Relaxed surfaces of Mn5Al3V2Co2 (I-4m2)

Miller indices refer to the conventional cell with roughly a = 4.1 Å, c = 17.5 Å. A slab's termination, or an adsorbate's site, needn't be the most stable one. Unless it was free, the lattice is the bulk crystal's, which may come from another functional.

A (001) slab (6 Al, 4 Co, 10 Mn and 4 V atoms, net moment 3.5 μB), relaxed in r2SCAN with the first 12 atoms held:
24
Lattice="4.1758 0 0 0 4.1758 0 0 0 30.599" pbc="T T F"
Mn 2.088 0 11.648
Mn 0 2.088 11.648
V 0 0 13.11
Al 2.088 2.088 13.159
Mn 2.088 0 14.558
Co 0 2.088 14.583
Al 0 0 16.016
Mn 2.088 2.088 16.016
Co 2.088 0 17.45
Mn 0 2.088 17.475
V 0 0 18.923
Al 2.088 2.088 18.874
Mn 0 0 7.182
Al 2.088 2.088 7.296
Co 0 2.088 8.635
Mn 2.088 0 8.711
Al 0 0 10.14
V 2.088 2.088 10.192
Mn 2.088 0 20.411
Mn 0 2.088 20.391
V 2.088 2.088 21.926
Al 0 0 21.978
Co 2.088 0 23.341
Mn 0 2.088 23.657

A (100) slab (15 Al, 10 Co, 25 Mn and 10 V atoms, net moment 13.6 μB), relaxed in r2SCAN:
60
Lattice="4.1758 0 0 0 17.473 0 0 0 22.9115" pbc="T T F"
Mn 2.088 16.134 7.139
Al 0 2.819 7.179
Mn 2.088 4.378 7.229
Al 0 8.682 7.24
Mn 2.088 10.151 7.194
Mn 2.088 13.094 7.22
Mn 0 0.058 7.306
Co 2.088 1.496 7.334
V 0 11.627 7.272
Al 0 14.634 7.343
V 0 5.894 7.37
Co 2.088 7.33 7.355
Mn 0 4.361 9.341
Al 2.088 11.563 9.343
V 2.088 14.559 9.331
Mn 0 1.477 9.366
V 2.088 2.902 9.353
Al 2.088 5.867 9.379
Mn 0 7.261 9.379
Mn 2.088 8.727 9.364
Co 0 10.148 9.395
Mn 0 13.069 9.364
Co 0 16.039 9.391
Al 2.088 17.468 9.384
Mn 0 -0.001 11.456
Co 2.088 1.446 11.456
Al 0 2.871 11.456
Mn 2.088 4.361 11.456
V 0 5.798 11.456
Co 2.088 7.294 11.456
Al 0 8.716 11.456
Mn 2.088 10.188 11.456
V 0 11.637 11.456
Mn 2.088 13.085 11.456
Al 0 14.593 11.456
Mn 2.088 15.991 11.456
Mn 0 1.477 13.545
Al 2.088 5.867 13.533
Mn 0 7.261 13.532
Mn 2.088 8.727 13.547
Co 0 10.148 13.516
Mn 0 13.069 13.547
Co 0 16.039 13.521
Al 2.088 17.468 13.528
V 2.088 2.902 13.559
Mn 0 4.361 13.57
Al 2.088 11.563 13.569
V 2.088 14.559 13.58
V 0 5.894 15.541
Mn 0 0.058 15.605
Co 2.088 1.496 15.577
Co 2.088 7.33 15.556
V 0 11.627 15.64
Al 0 14.634 15.569
Al 0 2.819 15.733
Mn 2.088 4.378 15.682
Al 0 8.682 15.672
Mn 2.088 10.151 15.718
Mn 2.088 13.094 15.691
Mn 2.088 16.134 15.772

A (116) slab (15 Al, 10 Co, 25 Mn and 10 V atoms, net moment 14.1 μB), relaxed in r2SCAN:
60
Lattice="5.9054 0 0 0 12.4416 0 0 0 22.9308" pbc="T T F"
Mn 4.44 8.13 7.22
Al 0.042 10.188 7.232
Mn 1.52 12.344 7.211
Mn 4.374 12.309 7.153
Mn 4.4 4.066 7.293
Al 0.067 6.078 7.274
Mn 2.924 6.09 7.32
V 2.925 10.177 7.308
V 2.869 2.003 7.393
Al 5.867 2.007 7.355
Co 1.412 4.039 7.422
Co 1.423 8.122 7.36
Al 2.979 8.108 9.347
V 0.004 12.322 9.307
Mn 1.493 1.947 9.387
Co 4.44 1.94 9.423
Al 2.967 4 9.446
Mn 5.902 4.005 9.434
Mn 1.478 6.075 9.414
Co 4.448 6.059 9.385
V 0.015 8.15 9.4
Mn 1.505 10.234 9.367
Mn 4.433 10.235 9.366
Al 2.967 12.355 9.377
V 2.976 10.222 11.443
Co 1.477 12.306 11.43
Mn 4.443 12.308 11.409
Al 0.028 1.93 11.465
Mn 2.946 1.93 11.465
Co 1.477 3.996 11.501
Mn 4.443 3.994 11.522
Al 0.003 6.038 11.458
V 2.976 6.08 11.488
Mn 1.488 8.151 11.465
Mn 4.443 8.151 11.465
Al 0.003 10.264 11.473
Mn 1.493 1.913 13.544
Co 4.44 1.92 13.508
V 0.015 8.152 13.531
Mn 1.478 10.227 13.517
Co 4.448 10.243 13.545
Al 2.967 12.302 13.485
Mn 5.902 12.297 13.497
Al 2.967 3.947 13.554
V 0.004 3.98 13.624
Mn 1.505 6.068 13.564
Mn 4.433 6.067 13.565
Al 2.979 8.194 13.584
V 2.869 1.857 15.537
Co 1.412 12.263 15.509
Al 5.867 1.853 15.576
V 2.925 6.125 15.623
Co 1.423 8.18 15.571
Mn 2.924 10.212 15.611
Mn 4.4 12.236 15.638
Mn 1.52 3.958 15.72
Al 0.042 6.114 15.699
Mn 4.44 8.172 15.711
Al 0.067 10.224 15.657
Mn 4.374 3.993 15.778

A (110) slab (12 Al, 8 Co, 20 Mn and 8 V atoms, net moment 8.7 μB), relaxed in r2SCAN with the first 24 atoms held:
48
Lattice="5.9054 0 0 -2.9527 8.7365 0 0 0 24.8945" pbc="T T F"
Co 1.476 1.434 10.233
Mn 4.429 1.459 10.233
Mn -1.476 4.368 10.233
Mn 1.476 4.368 10.233
Mn -1.476 7.278 10.233
Co 1.476 7.303 10.233
Al 0 0 11.709
Mn 2.953 0 11.709
V 0 2.907 11.709
Al 2.953 2.858 11.709
V 2.953 5.83 11.709
Al 0 5.879 11.709
Co 4.429 1.434 13.185
Mn 1.476 1.459 13.185
Mn -1.476 4.368 13.185
Mn 1.476 4.368 13.185
Co -1.476 7.303 13.185
Mn 1.476 7.278 13.185
Mn 0 0 14.662
Al 2.953 0 14.662
Al 0 2.858 14.662
V 2.953 2.907 14.662
V 0 5.83 14.662
Al 2.953 5.879 14.662
Mn 1.485 1.343 6.97
Mn 1.468 7.393 6.97
Mn -1.476 4.368 7.117
Mn 1.476 4.368 7.135
Co 4.386 1.501 7.333
Co -1.434 7.235 7.333
Mn 0 0 8.662
Al 0.041 2.82 8.723
V 2.938 2.881 8.703
V 0.014 5.856 8.703
Al 2.912 5.916 8.723
Al 2.953 0 8.75
Co 1.469 1.433 16.163
Mn 4.423 1.489 16.18
Mn -1.476 4.368 16.163
Mn 1.476 4.368 16.157
Mn -1.471 7.247 16.18
Co 1.484 7.303 16.163
Al 0 0 17.509
Mn 2.953 0 17.636
Al 2.84 2.844 17.583
V -0.139 2.97 17.553
V 3.092 5.766 17.553
Al 0.113 5.892 17.583

A (101) slab (18 Al, 12 Co, 30 Mn and 12 V atoms, net moment 19.5 μB), relaxed in r2SCAN with the first 26 atoms held:
72
Lattice="8.3515 0 0 -2.0879 8.9825 0 0 0 26.7442" pbc="T T F"
Mn 2.088 8.945 11.341
Mn 6.264 8.945 11.341
V 2.088 1.371 11.678
V 6.264 1.371 11.678
Mn 0 2.793 12.018
Mn 4.176 2.793 12.018
Al 2.088 4.262 12.369
Al 6.264 4.262 12.369
Mn 0 5.622 12.694
Mn 4.176 5.622 12.694
Mn 2.088 7.041 13.033
Mn 6.264 7.041 13.033
Co 0 8.436 13.366
Co 4.176 8.436 13.366
Al 0 0.838 13.697
Al 4.176 0.838 13.697
Mn 2.088 2.307 14.048
Mn 6.264 2.307 14.048
V 0 3.729 14.388
V 4.176 3.729 14.388
Co 2.088 5.161 14.73
Co 6.264 5.161 14.73
Al 0 6.556 15.064
Al 4.176 6.556 15.064
Mn 2.088 7.975 15.403
Mn 6.264 7.975 15.403
Mn 0.023 0.806 7.224
V 2.195 2.186 7.784
V 6.183 2.238 7.799
Mn 0.006 3.676 7.836
Mn 4.179 3.88 8.003
Al 2.043 5.281 8.345
Al 6.309 5.269 8.365
Mn 4.174 6.734 8.516
Mn -0.009 6.864 8.531
Mn 2.122 8.152 8.855
Mn 6.217 8.003 9.056
Co 2.053 0.439 9.429
Co 6.29 0.433 9.402
Al -0.02 1.808 9.64
Al 4.201 1.771 9.579
Mn 2.09 3.266 9.957
Mn 6.271 3.271 9.971
V 0.004 4.716 10.262
V 4.175 4.723 10.3
Co 6.269 6.118 10.702
Co 2.083 6.166 10.654
Al -0.008 7.505 11.04
Al 4.181 7.506 11.022
V 2.089 0.385 15.777
V 6.263 0.386 15.777
Mn 0.014 1.786 16.128
Mn 4.161 1.825 16.09
Al 6.268 3.245 16.323
Al 2.084 3.3 16.436
Mn 4.204 4.637 16.75
Mn -0.029 4.638 16.753
Mn 2.086 6.052 17.053
Mn 6.266 6.163 17.129
Co 4.14 7.488 17.447
Co 0.038 7.492 17.457
Al 2.092 8.857 17.776
Al 6.263 8.69 17.889
Mn 2.066 1.333 18.187
Mn 6.29 1.334 18.178
V -0.022 2.87 18.44
V 4.199 2.869 18.409
Co 6.267 4.078 18.493
Co 2.089 4.274 18.778
Al -0.308 5.658 19.07
Al 4.487 5.655 19.063
Mn 2.09 6.785 19.404

A (114) slab (15 Al, 10 Co, 25 Mn and 10 V atoms, net moment 11.4 μB), relaxed in r2SCAN with the first 24 atoms held:
60
Lattice="5.9054 0 0 2.9527 10.5451 0 0 0 26.414" pbc="T T F"
Mn 2.953 7.238 10.949
Al 5.905 7.238 10.949
Co 1.476 5.223 11.37
Mn 4.429 5.203 11.356
V 2.953 3.176 11.768
Al 5.905 3.217 11.795
Mn 1.476 1.139 12.173
Mn 4.429 1.139 12.173
Al 2.953 9.606 12.55
V 5.905 9.646 12.577
Co 4.429 7.599 12.976
Mn 7.382 7.62 12.989
Al 2.953 5.584 13.396
Mn 5.905 5.584 13.396
Mn 1.476 3.549 13.802
Co 4.429 3.57 13.816
V 5.905 1.523 14.214
Al 2.953 1.563 14.241
Mn 4.429 10.03 14.619
Mn 7.382 10.03 14.619
V 2.953 7.993 15.023
Al 5.905 7.952 14.996
Co 7.382 5.946 15.422
Mn 4.429 5.966 15.436
Mn 1.48 4.643 7.209
Mn 4.459 4.738 7.247
Al 5.958 2.469 7.606
V 2.936 2.537 7.692
Mn 4.43 0.41 7.948
Co 1.433 0.426 8.113
Al 3.019 8.905 8.424
Mn 5.879 8.931 8.447
Mn 7.331 6.9 8.829
Co 4.379 6.879 8.915
V 5.916 4.833 9.332
Al 2.925 4.888 9.391
Mn 1.505 2.791 9.735
Mn 4.429 2.816 9.719
Al 2.981 0.706 10.083
V 5.911 0.768 10.127
Co 7.394 9.244 10.503
Mn 4.42 9.279 10.53
Mn 2.943 3.924 15.842
Al 5.905 3.941 15.84
Co 1.482 1.915 16.272
Mn 4.427 1.892 16.255
V 5.908 10.41 16.633
Al 2.97 10.449 16.692
Mn 7.408 8.351 17.044
Mn 4.431 8.352 17.07
Al 2.924 6.28 17.453
V 5.816 6.339 17.488
Co 4.364 4.263 17.823
Mn 1.437 4.263 17.965
Mn 5.873 2.239 18.322
Al 3.002 2.225 18.351
Co 4.4 0.162 18.659
Mn 1.437 0.163 18.822
V 3.01 8.627 19.035
Al 5.995 8.717 19.092

A (112) slab (12 Al, 8 Co, 20 Mn and 8 V atoms, net moment 8.8 μB), relaxed in r2SCAN with the first 16 atoms held:
48
Lattice="5.9054 0 0 0 9.222 0 0 0 24.834" pbc="T T F"
V 0 1.808 11.008
Al 2.953 1.762 10.992
Co 1.476 6.445 11.017
Mn 4.429 6.422 11.009
V 2.953 4.578 11.944
Mn 1.476 9.186 11.943
Co 4.429 9.162 11.935
Al 0 4.624 11.959
Mn 1.476 2.72 12.875
Mn 4.429 2.72 12.875
Mn 0 7.331 12.875
Al 2.953 7.331 12.875
Al 0 0.817 13.79
V 2.953 0.863 13.805
Mn 1.476 5.476 13.806
Co 4.429 5.5 13.814
Mn 5.834 0.09 7.196
Mn 1.509 4.749 7.182
Mn 4.474 4.847 7.18
Al 2.94 0.038 7.305
Al 0.096 2.739 8.132
Mn 1.364 7.388 8.092
V 3.005 2.815 8.165
Co 4.372 7.433 8.18
Co 1.458 0.909 9.098
Mn 4.44 0.954 9.125
V 0.007 5.518 9.15
Al 2.93 5.615 9.18
Mn 4.433 3.667 10.049
Mn 2.939 8.296 10.042
Mn 1.498 3.66 10.071
Al 5.884 8.276 10.078
V 5.903 3.62 14.745
Co 1.487 8.247 14.699
Al 2.966 3.675 14.776
Mn 4.453 8.244 14.766
Al 0.037 6.385 15.644
Mn 1.504 1.72 15.686
Mn 4.41 1.731 15.728
Mn 2.913 6.403 15.653
Co 1.43 4.488 16.593
V 5.884 9.059 16.615
Al 2.886 8.978 16.659
Mn 4.338 4.575 16.782
V 2.957 2.582 17.501
Al 0.078 2.702 17.515
Co 4.416 7.116 17.483
Mn 1.606 6.721 17.811

A (107) slab (15 Al, 10 Co, 25 Mn and 10 V atoms, net moment 12.8 μB), relaxed in r2SCAN with the first 23 atoms held:
60
Lattice="4.1758 0 0 -2.0879 17.0273 0 0 0 25.0917" pbc="T T F"
Mn 2.088 1.647 10.675
Al 2.088 4.157 10.804
Mn 2.088 6.724 11.029
V 2.088 9.266 11.213
Mn 2.088 11.801 11.384
Al 2.088 14.341 11.565
Co 2.088 16.869 11.725
V 0 2.39 11.917
Mn 0 4.932 12.101
Al 0 7.499 12.326
Co 0 10.022 12.477
Mn 0 12.549 12.636
Mn 0 15.09 12.817
Al 2.088 0.573 12.947
Mn 2.088 3.14 13.172
V 2.088 5.682 13.355
Mn 2.088 8.217 13.527
Al 2.088 10.757 13.708
Co 2.088 13.285 13.867
V 2.088 15.833 14.06
Mn 0 1.348 14.243
Al 0 3.915 14.468
Co 0 6.437 14.619
Al 0 4.135 7.336
Co 0 6.615 7.543
Mn 0 11.822 7.625
V 0 9.242 7.663
Al 0 14.383 8.056
Mn 2.088 2.569 8.298
Co 0 16.922 8.271
Mn 2.088 5.127 8.429
Al 2.088 7.652 8.558
Mn 2.088 10.247 8.795
V 2.088 12.794 9.041
Mn 2.088 15.392 9.158
Al 0 0.928 9.35
Co 0 3.37 9.609
V 0 5.94 9.789
Mn 0 8.476 9.915
Al 0 11.067 10.161
Co 0 13.578 10.358
Mn 0 16.106 10.542
Mn 0 9.017 14.792
Mn 0 11.554 14.947
Al 0 14.055 15.114
Mn 0 16.615 15.312
V 2.088 2.084 15.498
Mn 2.088 4.573 15.815
Al 2.088 7.186 15.846
Co 2.088 9.743 16.116
V 2.088 12.289 16.264
Mn 2.088 14.953 16.499
Co 0 2.983 16.609
Al 0 0.573 16.698
Mn 0 5.442 17.033
Mn 0 8.124 17.109
Al 0 10.654 17.264
Mn 0 13.303 17.616
V 0 15.949 17.596
Mn 2.088 2.865 17.983

A (110) slab (24 Al, 16 Co, 40 Mn and 16 V atoms, net moment 17.1 μB), relaxed in r2SCAN:
96
Lattice="5.9054 0 0 0 17.473 0 0 0 26.3708" pbc="T T F"
Mn 1.575 1.498 6.999
Mn 1.378 7.238 6.999
Mn 1.476 4.368 7.153
Mn 4.429 4.368 7.155
Co 4.426 1.566 7.296
Co 4.433 7.17 7.296
Al 0.056 2.828 8.734
V 2.953 2.897 8.729
V 0 5.84 8.729
Al 2.897 5.909 8.734
Mn 2.892 8.744 8.654
Al 5.846 8.76 8.711
Al 3.012 17.45 8.711
Mn 0.06 17.465 8.654
Al 3.056 11.574 8.782
V 0.112 11.718 8.797
V 2.84 14.492 8.797
Al 5.803 14.636 8.782
Co 1.493 1.409 10.231
Mn 4.455 1.435 10.224
Mn 1.476 4.368 10.223
Mn 4.429 4.368 10.199
Co 1.459 7.328 10.231
Mn 4.403 7.301 10.224
Mn 1.448 10.219 10.173
Co 4.418 10.168 10.199
Mn 1.476 13.105 10.208
Mn 4.429 13.105 10.214
Mn 1.505 15.99 10.173
Co 4.44 16.042 10.199
V 0.016 2.905 11.692
Al 2.961 2.854 11.702
V 2.937 5.832 11.692
Al 5.897 5.882 11.702
Al 2.925 8.764 11.708
Mn 5.899 8.756 11.699
V 2.949 11.642 11.717
Al 5.899 11.59 11.713
V 0.004 14.567 11.717
Al 2.96 14.62 11.713
Al 0.028 17.445 11.708
Mn 2.96 17.454 11.699
Co 4.44 1.432 13.167
Mn 1.483 1.454 13.183
Mn 1.476 4.368 13.179
Mn 4.429 4.368 13.201
Mn 1.47 7.282 13.183
Co 4.419 7.304 13.167
Co 1.466 10.169 13.204
Mn 4.423 10.191 13.188
Mn 1.476 13.105 13.17
Mn 4.429 13.105 13.192
Co 1.487 16.041 13.204
Mn 4.435 16.019 13.188
Mn 0.007 0.019 14.672
Al 2.981 0.028 14.663
Al 0.007 2.853 14.658
V 2.957 2.906 14.654
V 5.901 5.831 14.654
Al 2.946 5.883 14.658
Mn 2.946 8.717 14.672
Al 5.877 8.709 14.663
Al 2.945 11.591 14.668
V 5.89 11.641 14.679
Al 0.008 14.619 14.668
V 2.968 14.568 14.679
Co 4.412 10.145 16.139
Mn 1.451 10.172 16.147
Mn 4.429 13.105 16.148
Mn 1.502 16.038 16.147
Co 4.446 16.064 16.139
Co 1.487 1.431 16.172
Mn 4.457 1.483 16.198
Mn 1.476 4.368 16.157
Mn 4.429 4.368 16.163
Co 1.466 7.305 16.172
Mn 4.401 7.254 16.198
Mn 1.476 13.105 16.171
Al 2.85 2.837 17.589
V 5.793 2.981 17.574
V 3.065 5.755 17.574
Al 0.103 5.899 17.589
V 2.953 11.633 17.642
Al 5.85 11.564 17.637
V 0 14.576 17.642
Al 3.008 14.645 17.637
Al 0.06 0.023 17.659
Mn 3.013 0.008 17.717
Al 2.893 8.713 17.659
Mn 5.845 8.729 17.717
Co 1.48 10.303 19.075
Co 1.473 15.907 19.075
Mn 1.476 13.105 19.215
Mn 4.429 13.105 19.218
Mn 4.33 10.235 19.372
Mn 4.528 15.975 19.372
